Relaxed structures from a DFT study of Ga on B's site at the coherent twin boundary on (111) in BN (F-43m)

They can include metastable forms and reference structures, such as a clean host or a free molecule. Learned potentials proposed many of the starting structures, and made any amorphous part.

A guest at one site (B191GaN192), relaxed in r2SCAN:
384
Lattice="7.6573 -4.4209 0 0 8.8419 0 0 0 33.382" pbc="T T T"
N 3.822 -2.207 1.522
N 6.38 -2.211 1.527
N 0 0 1.532
N 2.553 0.001 1.527
N 5.105 0 1.53
N 1.278 2.21 1.527
N 3.836 2.214 1.522
N 6.383 2.209 1.527
N 0 4.413 1.522
N 2.553 4.421 1.53
N 5.105 4.422 1.527
N 1.275 6.63 1.527
B 5.094 -2.941 2.038
B 3.826 -0.734 2.048
B 6.38 -0.741 2.048
B 2.564 1.48 2.038
B 5.109 1.475 2.048
B 1.277 3.68 2.048
B 3.832 3.687 2.048
B 0 5.881 2.038
B 2.549 5.896 2.048
B 1.277 -0.737 2.051
B 0 1.474 2.051
B 6.381 3.684 2.051
N 5.081 -2.933 3.585
N 1.279 -0.738 3.617
N 3.825 -0.731 3.614
N 6.378 -0.743 3.614
N 0 1.476 3.617
N 2.577 1.487 3.585
N 5.112 1.474 3.614
N 1.28 3.678 3.614
N 3.833 3.69 3.614
N 6.379 3.683 3.617
N 0 5.866 3.585
N 2.546 5.895 3.614
B 6.34 -3.66 4.11
B 2.55 -1.472 4.139
B 5.093 -1.466 4.132
B 3.841 0.743 4.132
B 6.381 0.723 4.132
B 1.318 0.761 4.11
B 0 2.944 4.139
B 5.108 2.949 4.139
B 2.565 2.955 4.132
B 1.277 5.144 4.132
B 3.816 5.164 4.132
B 0 7.32 4.11
N 6.201 -3.58 5.633
N 1.457 0.841 5.633
N 0 7.16 5.633
N 2.545 -1.47 5.705
N 5.079 -1.448 5.707
N 3.865 0.747 5.707
N 6.372 0.701 5.707
N 0 2.939 5.705
N 2.579 2.973 5.707
N 5.113 2.951 5.705
N 1.286 5.122 5.707
N 3.793 5.168 5.707
B 3.815 -2.202 6.231
B 6.338 -2.179 6.219
Ga 0 0 6.235
B 2.602 0.021 6.219
B 5.105 0 6.229
B 1.32 2.242 6.219
B 3.843 2.219 6.231
B 6.375 2.157 6.219
B 0 4.404 6.231
B 2.553 4.421 6.229
B 5.056 4.442 6.219
B 1.282 6.578 6.219
N 3.825 -2.208 7.801
N 6.377 -2.213 7.803
N 2.553 0.005 7.803
N 5.105 0 7.802
N 1.281 2.208 7.803
N 3.833 2.213 7.801
N 6.385 2.208 7.803
N 0 4.416 7.801
N 2.553 4.421 7.802
N 5.105 4.426 7.803
N 1.273 6.629 7.803
N 0 0 8.021
B 5.102 -2.946 8.331
B 3.829 -0.735 8.33
B 6.379 -0.738 8.33
B 2.556 1.475 8.331
B 5.107 1.472 8.33
B 1.278 3.683 8.33
B 3.829 3.686 8.33
B 0 5.891 8.331
B 2.551 5.893 8.33
B 1.287 -0.743 8.385
B 0 1.485 8.385
B 6.371 3.678 8.385
N 5.106 -2.948 9.912
N 1.293 -0.747 9.946
N 3.831 -0.737 9.91
N 6.381 -0.735 9.91
N 0 1.493 9.946
N 2.552 1.473 9.912
N 5.104 1.472 9.91
N 1.277 3.686 9.91
N 3.827 3.684 9.91
N 6.365 3.674 9.946
N 0 5.895 9.912
N 2.554 5.893 9.91
B 3.83 -2.211 10.434
B 6.379 -2.204 10.446
B 2.56 -0.001 10.446
B 5.105 0 10.433
B 1.279 2.217 10.446
B 3.828 2.21 10.434
B 6.377 2.205 10.446
B 0 4.422 10.434
B 2.553 4.421 10.433
B 5.098 4.42 10.446
B 1.281 6.626 10.446
B 0 0 10.456
N 3.828 -2.21 11.998
N 6.378 -2.208 12.004
N 0 0 12.008
N 2.557 0.002 12.004
N 5.105 0 11.998
N 1.28 2.213 12.004
N 3.83 2.211 11.998
N 6.381 2.206 12.004
N 0 4.42 11.998
N 2.553 4.421 11.998
N 5.101 4.423 12.004
N 1.277 6.627 12.004
B 6.379 -3.683 12.524
B 2.554 -1.474 12.521
B 5.103 -1.473 12.521
B 1.279 0.738 12.524
B 3.831 0.738 12.521
B 6.381 0.735 12.521
B 0 2.948 12.521
B 2.555 2.948 12.521
B 5.104 2.947 12.521
B 1.277 5.155 12.521
B 3.827 5.159 12.521
B 0 7.365 12.524
N 6.381 -3.684 14.083
N 2.553 -1.474 14.082
N 5.104 -1.473 14.082
N 1.277 0.737 14.083
N 3.83 0.737 14.082
N 6.381 0.735 14.082
N 0 2.947 14.082
N 2.554 2.948 14.082
N 5.105 2.947 14.082
N 1.276 5.156 14.082
N 3.828 5.158 14.082
N 0 7.367 14.083
B 5.104 -2.947 14.602
B 1.277 -0.737 14.603
B 3.829 -0.737 14.602
B 6.381 -0.737 14.602
B 0 1.474 14.603
B 2.554 1.474 14.602
B 5.106 1.473 14.602
B 1.277 3.684 14.602
B 3.829 3.684 14.602
B 6.381 3.684 14.603
B 0 5.893 14.602
B 2.552 5.894 14.602
N 5.105 -2.947 16.164
N 1.277 -0.737 16.163
N 3.829 -0.737 16.164
N 6.381 -0.737 16.164
N 0 1.474 16.163
N 2.553 1.474 16.164
N 5.105 1.474 16.164
N 1.277 3.684 16.164
N 3.829 3.684 16.164
N 6.381 3.684 16.163
N 0 5.894 16.164
N 2.552 5.894 16.164
B 3.829 -2.21 16.683
B 6.381 -2.211 16.683
B 0 0 16.683
B 2.553 0 16.683
B 5.105 0 16.683
B 1.277 2.21 16.683
B 3.829 2.21 16.683
B 6.381 2.21 16.683
B 0 4.421 16.683
B 2.553 4.421 16.683
B 5.105 4.421 16.683
B 1.276 6.631 16.683
N 3.829 -2.211 18.244
N 6.381 -2.211 18.244
N 0 0 18.244
N 2.553 0 18.244
N 5.105 0 18.244
N 1.277 2.21 18.244
N 3.829 2.21 18.244
N 6.381 2.21 18.244
N 0 4.421 18.244
N 2.553 4.421 18.244
N 5.105 4.421 18.244
N 1.277 6.631 18.244
B 6.381 -3.684 18.764
B 2.553 -1.474 18.764
B 5.105 -1.474 18.764
B 1.277 0.737 18.764
B 3.829 0.737 18.764
B 6.381 0.737 18.764
B 0 2.947 18.764
B 2.553 2.947 18.764
B 5.105 2.947 18.764
B 1.277 5.158 18.764
B 3.829 5.158 18.764
B 0 7.368 18.764
N 6.381 -3.684 20.325
N 2.553 -1.474 20.325
N 5.105 -1.474 20.325
N 1.277 0.737 20.325
N 3.829 0.737 20.325
N 6.381 0.737 20.325
N 0 2.947 20.325
N 2.553 2.947 20.325
N 5.105 2.947 20.325
N 1.277 5.158 20.325
N 3.829 5.158 20.325
N 0 7.368 20.325
B 5.105 -2.947 20.845
B 1.277 -0.737 20.845
B 3.829 -0.737 20.845
B 6.381 -0.737 20.845
B 0 1.474 20.845
B 2.553 1.474 20.845
B 5.105 1.474 20.845
B 1.277 3.684 20.845
B 3.829 3.684 20.845
B 6.381 3.684 20.845
B 0 5.894 20.845
B 2.553 5.894 20.845
N 5.105 -2.947 22.406
N 1.277 -0.737 22.406
N 3.829 -0.737 22.406
N 6.381 -0.737 22.406
N 0 1.474 22.406
N 2.553 1.474 22.406
N 5.105 1.474 22.406
N 1.277 3.684 22.406
N 3.829 3.684 22.406
N 6.381 3.684 22.406
N 0 5.894 22.406
N 2.553 5.894 22.406
B 3.829 -2.211 22.925
B 6.381 -2.211 22.926
B 0 0 22.926
B 2.553 0 22.926
B 5.105 0 22.926
B 1.277 2.21 22.926
B 3.829 2.21 22.925
B 6.381 2.21 22.926
B 0 4.421 22.925
B 2.553 4.421 22.926
B 5.105 4.421 22.926
B 1.277 6.631 22.926
N 3.829 -2.211 24.486
N 6.381 -2.211 24.486
N 0 0 24.486
N 2.553 0 24.486
N 5.105 0 24.486
N 1.277 2.21 24.486
N 3.829 2.21 24.486
N 6.381 2.21 24.486
N 0 4.421 24.486
N 2.553 4.421 24.486
N 5.105 4.421 24.486
N 1.277 6.631 24.486
B 6.381 -3.684 25.01
B 2.553 -1.474 25.01
B 5.105 -1.474 25.01
B 1.277 0.737 25.01
B 3.829 0.737 25.01
B 6.381 0.737 25.01
B 0 2.947 25.01
B 2.553 2.947 25.01
B 5.105 2.947 25.01
B 1.277 5.158 25.01
B 3.829 5.158 25.01
B 0 7.368 25.01
N 6.381 -3.684 26.584
N 2.553 -1.474 26.584
N 5.105 -1.474 26.584
N 1.277 0.737 26.584
N 3.829 0.737 26.584
N 6.381 0.737 26.584
N 0 2.947 26.584
N 2.553 2.947 26.584
N 5.105 2.947 26.584
N 1.277 5.158 26.584
N 3.829 5.158 26.584
N 0 7.368 26.584
B 3.829 -2.211 27.106
B 6.381 -2.211 27.106
B 0 0 27.106
B 2.553 0 27.106
B 5.105 0 27.106
B 1.277 2.21 27.106
B 3.829 2.21 27.106
B 6.381 2.21 27.106
B 0 4.421 27.106
B 2.553 4.421 27.106
B 5.105 4.421 27.106
B 1.277 6.631 27.106
N 3.829 -2.211 28.667
N 6.381 -2.211 28.666
N 0 0 28.666
N 2.553 0 28.666
N 5.105 0 28.666
N 1.277 2.21 28.666
N 3.829 2.21 28.667
N 6.381 2.21 28.666
N 0 4.421 28.667
N 2.553 4.421 28.666
N 5.105 4.421 28.666
N 1.276 6.631 28.666
B 5.105 -2.947 29.187
B 1.276 -0.737 29.186
B 3.829 -0.737 29.186
B 6.381 -0.737 29.186
B 0 1.473 29.186
B 2.553 1.474 29.187
B 5.105 1.474 29.186
B 1.277 3.684 29.186
B 3.829 3.684 29.186
B 6.382 3.684 29.186
B 0 5.895 29.187
B 2.553 5.894 29.186
N 5.105 -2.947 30.748
N 1.276 -0.737 30.747
N 3.829 -0.737 30.747
N 6.381 -0.737 30.747
N 0 1.473 30.747
N 2.553 1.474 30.748
N 5.105 1.474 30.747
N 1.277 3.684 30.747
N 3.829 3.684 30.747
N 6.382 3.684 30.747
N 0 5.895 30.748
N 2.553 5.894 30.747
B 6.382 -3.684 31.267
B 2.552 -1.473 31.266
B 5.105 -1.474 31.267
B 1.276 0.737 31.267
B 3.829 0.737 31.267
B 6.381 0.737 31.267
B 0 2.946 31.266
B 2.553 2.947 31.267
B 5.106 2.948 31.266
B 1.277 5.157 31.267
B 3.829 5.158 31.267
B 0 7.368 31.267
N 6.382 -3.684 32.829
N 2.551 -1.473 32.826
N 5.105 -1.473 32.829
N 1.276 0.737 32.829
N 3.829 0.737 32.829
N 6.381 0.736 32.829
N 0 2.946 32.826
N 2.553 2.947 32.829
N 5.107 2.948 32.826
N 1.276 5.157 32.829
N 3.828 5.158 32.829
N 0 7.368 32.829
B 3.826 -2.209 33.346
B 6.381 -2.211 33.348
B 0 0 33.35
B 2.552 0 33.348
B 5.105 0 33.349
B 1.277 2.21 33.348
B 3.832 2.212 33.346
B 6.382 2.211 33.348
B 0 4.417 33.346
B 2.553 4.421 33.349
B 5.105 4.421 33.348
B 1.276 6.631 33.348

A guest at one site (B191GaN192), relaxed in r2SCAN:
384
Lattice="7.6573 -4.4209 0 0 8.8419 0 0 0 33.382" pbc="T T T"
N 3.828 -2.211 1.537
N 6.381 -2.211 1.537
N -0.001 0 1.537
N 2.552 0 1.537
N 5.104 0 1.537
N 1.276 2.21 1.537
N 3.828 2.21 1.537
N 6.38 2.21 1.537
N 0 4.421 1.537
N 2.552 4.421 1.537
N 5.104 4.421 1.537
N 1.276 6.631 1.537
B 5.105 -2.947 2.056
B 1.276 -0.737 2.057
B 3.828 -0.737 2.057
B 6.381 -0.737 2.056
B 0 1.473 2.057
B 2.552 1.473 2.057
B 5.104 1.473 2.056
B 1.276 3.684 2.057
B 3.828 3.684 2.056
B 6.381 3.684 2.057
B 0 5.895 2.056
B 2.552 5.895 2.056
N 5.105 -2.948 3.617
N 1.276 -0.737 3.618
N 3.828 -0.737 3.618
N 6.381 -0.737 3.617
N 0 1.473 3.618
N 2.552 1.473 3.618
N 5.104 1.473 3.617
N 1.276 3.684 3.618
N 3.828 3.684 3.617
N 6.38 3.684 3.618
N 0 5.895 3.617
N 2.552 5.895 3.617
B 6.381 -3.684 4.138
B 2.552 -1.474 4.138
B 5.105 -1.474 4.137
B 1.276 0.737 4.139
B 3.828 0.737 4.138
B 6.381 0.737 4.136
B 0 2.947 4.138
B 2.552 2.947 4.138
B 5.104 2.947 4.137
B 1.276 5.158 4.137
B 3.828 5.158 4.136
B -0.001 7.368 4.138
N 6.38 -3.684 5.699
N 2.552 -1.474 5.699
N 5.105 -1.474 5.698
N 1.276 0.737 5.701
N 3.828 0.737 5.699
N 6.381 0.737 5.695
N 0 2.947 5.699
N 2.552 2.947 5.699
N 5.103 2.947 5.698
N 1.276 5.159 5.698
N 3.828 5.158 5.695
N -0.001 7.368 5.699
B 6.381 -2.211 6.219
B -0.001 0 6.22
B 2.552 0 6.22
B 5.106 0 6.216
B 7.656 0.002 6.216
B 1.276 2.21 6.22
B 3.828 2.21 6.219
B 6.38 2.209 6.216
B 2.553 4.422 6.216
B 5.102 4.421 6.216
B 1.276 6.632 6.219
B 3.829 6.63 6.216
N 6.382 -2.211 7.781
N 2.554 -0.001 7.782
N 5.109 -0.001 7.775
N 7.655 0.004 7.775
N 1.276 2.212 7.782
N 3.827 2.21 7.781
N 6.378 2.207 7.775
N 2.553 4.425 7.775
N 5.1 4.42 7.775
N 7.655 4.42 7.782
N 1.276 6.632 7.781
N 3.831 6.628 7.775
B 7.656 -2.947 8.307
B 1.276 -0.737 8.307
B 3.84 -0.744 8.295
B 6.384 -0.737 8.304
B 2.552 1.474 8.307
B 5.103 1.47 8.304
B 7.655 1.477 8.304
B 1.276 3.697 8.295
B 3.825 3.684 8.304
B 6.369 3.677 8.295
B 2.554 5.897 8.304
B 5.106 5.891 8.304
N 7.655 -2.946 9.887
N 3.853 -0.751 9.854
N 6.388 -0.736 9.882
N 2.554 1.475 9.887
N 5.101 1.467 9.882
N 7.653 1.48 9.882
N 1.276 3.713 9.854
N 3.82 3.684 9.882
N 6.356 3.67 9.854
N 2.556 5.901 9.882
N 5.108 5.888 9.882
N 1.276 8.103 9.887
B 6.384 -2.212 10.409
B 2.594 -0.024 10.382
B 5.117 -0.007 10.404
B 7.656 0.014 10.404
B 3.825 2.209 10.409
B 6.368 2.203 10.404
B 1.276 2.258 10.382
B 2.553 4.435 10.404
B 5.092 4.414 10.404
B 7.615 4.397 10.382
B 1.276 6.635 10.409
B 3.84 6.623 10.404
N 2.731 -0.104 11.904
N 1.276 2.418 11.904
N 7.477 4.317 11.904
N 6.388 -2.215 11.975
N 5.14 -0.01 11.977
N 7.647 0.036 11.977
N 3.821 2.206 11.975
N 6.354 2.184 11.977
N 5.068 4.411 11.977
N 2.561 4.457 11.977
N 1.276 6.64 11.975
N 3.855 6.605 11.977
B 5.118 -1.482 12.502
B 7.651 -1.421 12.49
Ga 1.276 0.737 12.51
B 3.877 0.716 12.49
B 6.381 0.737 12.5
B 5.09 2.939 12.502
B 7.614 2.915 12.49
B 2.558 3 12.49
B 6.332 5.136 12.49
B 1.276 5.174 12.502
B 3.828 5.158 12.5
B 2.595 7.336 12.49
N 2.556 -1.472 14.074
N 5.108 -1.476 14.072
N 3.829 0.733 14.074
N 6.381 0.737 14.074
N 0.003 2.95 14.074
N 2.549 2.95 14.074
N 5.1 2.945 14.072
N 7.653 2.949 14.074
N 1.276 5.162 14.072
N 3.828 5.158 14.074
N 6.38 5.153 14.074
N 1.276 0.737 14.299
B 3.831 -0.739 14.597
B 6.381 -0.736 14.597
B 5.105 1.473 14.597
B 7.656 1.474 14.597
B 1.276 3.687 14.597
B 3.827 3.685 14.597
B 6.378 3.682 14.597
B 2.553 5.895 14.597
B 5.104 5.894 14.597
B 7.646 -2.941 14.653
B 2.563 1.48 14.653
B 1.276 8.092 14.653
N 5.103 -2.946 16.165
N 7.638 -2.937 16.2
N 3.829 -0.737 16.165
N 6.379 -0.736 16.165
N 2.571 1.484 16.2
N 5.106 1.475 16.165
N 1.276 3.685 16.165
N 3.83 3.685 16.165
N 6.38 3.684 16.165
N 0 5.892 16.165
N 2.552 5.892 16.165
N 1.276 8.083 16.2
B 6.372 -2.206 16.702
B 2.557 -0.003 16.702
B 5.105 0.001 16.685
B 7.655 -0.001 16.685
B 1.276 2.216 16.702
B 3.837 2.215 16.702
B 6.382 2.209 16.685
B 2.553 4.42 16.685
B 5.104 4.422 16.685
B 7.652 4.418 16.702
B 1.276 6.622 16.702
B 3.827 6.63 16.685
N 6.374 -2.207 18.259
N 2.554 -0.001 18.258
N 5.104 0.001 18.25
N 7.656 -0.001 18.25
N 1.276 2.213 18.258
N 3.834 2.214 18.259
N 6.382 2.21 18.25
N 2.553 4.42 18.25
N 5.105 4.422 18.25
N 7.655 4.42 18.258
N 1.276 6.624 18.259
N 3.827 6.631 18.25
B 6.378 -3.683 18.775
B 5.102 -1.472 18.775
B 7.655 -1.472 18.775
B 1.276 0.737 18.776
B 3.831 0.738 18.775
B 6.381 0.737 18.77
B 2.554 2.949 18.775
B 5.107 2.949 18.775
B 1.276 5.155 18.775
B 3.828 5.158 18.77
B -0.001 7.365 18.775
B 2.552 7.365 18.775
N 6.38 -3.684 20.336
N 5.102 -1.473 20.336
N 7.656 -1.473 20.336
N 1.276 0.737 20.336
N 3.829 0.737 20.336
N 6.381 0.737 20.333
N 2.553 2.948 20.336
N 5.106 2.948 20.336
N 1.276 5.155 20.336
N 3.828 5.158 20.333
N -0.001 7.367 20.336
N 2.552 7.367 20.336
B 5.104 -2.947 20.855
B 7.656 -2.947 20.855
B 3.828 -0.737 20.856
B 6.38 -0.736 20.855
B 2.552 1.474 20.855
B 5.105 1.474 20.855
B 1.276 3.684 20.856
B 3.829 3.684 20.855
B 6.381 3.684 20.856
B -0.001 5.894 20.855
B 2.552 5.894 20.855
B 1.276 8.104 20.855
N 5.104 -2.947 22.416
N 1.276 -0.737 22.416
N 3.828 -0.737 22.416
N 6.38 -0.737 22.416
N -0.001 1.474 22.416
N 2.552 1.474 22.416
N 5.105 1.474 22.416
N 1.276 3.684 22.416
N 3.828 3.684 22.416
N 6.381 3.684 22.416
N -0.001 5.894 22.416
N 2.552 5.894 22.416
B 3.828 -2.211 22.936
B 6.38 -2.21 22.935
B 0 0 22.936
B 2.552 0 22.936
B 5.104 0 22.936
B 1.276 2.21 22.936
B 3.828 2.21 22.935
B 6.381 2.21 22.936
B -0.001 4.421 22.936
B 2.552 4.421 22.936
B 5.104 4.421 22.936
B 1.276 6.631 22.935
N 3.828 -2.211 24.496
N 6.38 -2.211 24.496
N 0 0 24.496
N 2.552 0 24.496
N 5.104 0 24.496
N 1.276 2.21 24.496
N 3.828 2.21 24.496
N 6.381 2.21 24.496
N -0.001 4.421 24.496
N 2.552 4.421 24.496
N 5.104 4.421 24.496
N 1.276 6.631 24.496
B 6.381 -3.684 25.02
B 2.552 -1.474 25.02
B 5.104 -1.474 25.02
B 1.276 0.737 25.02
B 3.828 0.737 25.02
B 6.381 0.737 25.02
B -0.001 2.947 25.02
B 2.552 2.947 25.02
B 5.104 2.947 25.02
B 1.276 5.158 25.02
B 3.828 5.158 25.02
B 0 7.368 25.02
N 6.381 -3.684 26.594
N 2.552 -1.474 26.594
N 5.104 -1.474 26.594
N 1.276 0.737 26.594
N 3.828 0.737 26.594
N 6.381 0.737 26.594
N -0.001 2.947 26.594
N 2.552 2.947 26.594
N 5.104 2.947 26.594
N 1.276 5.158 26.594
N 3.828 5.158 26.594
N -0.001 7.368 26.594
B 3.828 -2.211 27.116
B 6.381 -2.211 27.116
B -0.001 0 27.116
B 2.552 0 27.116
B 5.104 0 27.116
B 1.276 2.21 27.116
B 3.828 2.21 27.116
B 6.381 2.21 27.116
B -0.001 4.421 27.116
B 2.552 4.421 27.116
B 5.104 4.421 27.116
B 1.276 6.631 27.116
N 3.828 -2.211 28.676
N 6.381 -2.211 28.676
N -0.001 0 28.676
N 2.552 0 28.676
N 5.104 0 28.676
N 1.276 2.21 28.676
N 3.828 2.21 28.676
N 6.381 2.21 28.676
N -0.001 4.421 28.676
N 2.552 4.421 28.676
N 5.104 4.421 28.676
N 1.276 6.631 28.676
B 5.104 -2.947 29.196
B 1.276 -0.737 29.196
B 3.828 -0.737 29.196
B 6.381 -0.737 29.196
B -0.001 1.474 29.196
B 2.552 1.474 29.196
B 5.104 1.474 29.196
B 1.276 3.684 29.196
B 3.828 3.684 29.196
B 6.381 3.684 29.196
B -0.001 5.894 29.196
B 2.552 5.894 29.196
N 5.104 -2.947 30.757
N 1.276 -0.737 30.757
N 3.828 -0.737 30.757
N 6.381 -0.737 30.757
N -0.001 1.473 30.757
N 2.552 1.473 30.757
N 5.104 1.473 30.757
N 1.276 3.684 30.757
N 3.828 3.684 30.757
N 6.381 3.684 30.757
N -0.001 5.894 30.757
N 2.552 5.894 30.757
B 6.381 -3.684 31.277
B 2.552 -1.474 31.277
B 5.104 -1.474 31.277
B 1.276 0.737 31.277
B 3.828 0.737 31.277
B 6.381 0.737 31.277
B -0.001 2.947 31.277
B 2.552 2.947 31.277
B 5.104 2.947 31.277
B 1.276 5.158 31.277
B 3.828 5.158 31.277
B -0.001 7.368 31.277
N 6.381 -3.684 32.838
N 2.552 -1.474 32.838
N 5.104 -1.474 32.838
N 1.276 0.737 32.838
N 3.828 0.737 32.838
N 6.381 0.737 32.838
N 0 2.947 32.838
N 2.552 2.947 32.838
N 5.104 2.947 32.838
N 1.276 5.158 32.838
N 3.828 5.158 32.838
N -0.001 7.368 32.838
B 3.828 -2.211 33.358
B 6.381 -2.211 33.358
B -0.001 0 33.358
B 2.552 0 33.358
B 5.104 0 33.358
B 1.276 2.21 33.358
B 3.828 2.21 33.358
B 6.38 2.21 33.358
B 0 4.421 33.358
B 2.552 4.421 33.358
B 5.104 4.421 33.358
B 1.276 6.631 33.358
